Relaxed crystal structures

Hg2CdZnS4 (I-42m), relaxed in HSEsol:
{"group": "I-42m", "cell": {"a": 5.727, "c": 11.379}, "sites": [["Hg", "4d", 0, 0.5, 0.25], ["Cd", "2a", 0, 0, 0], ["Zn", "2b", 0, 0, 0.5], ["S", "8i", 0.2361, 0.2361, 0.3825]]}
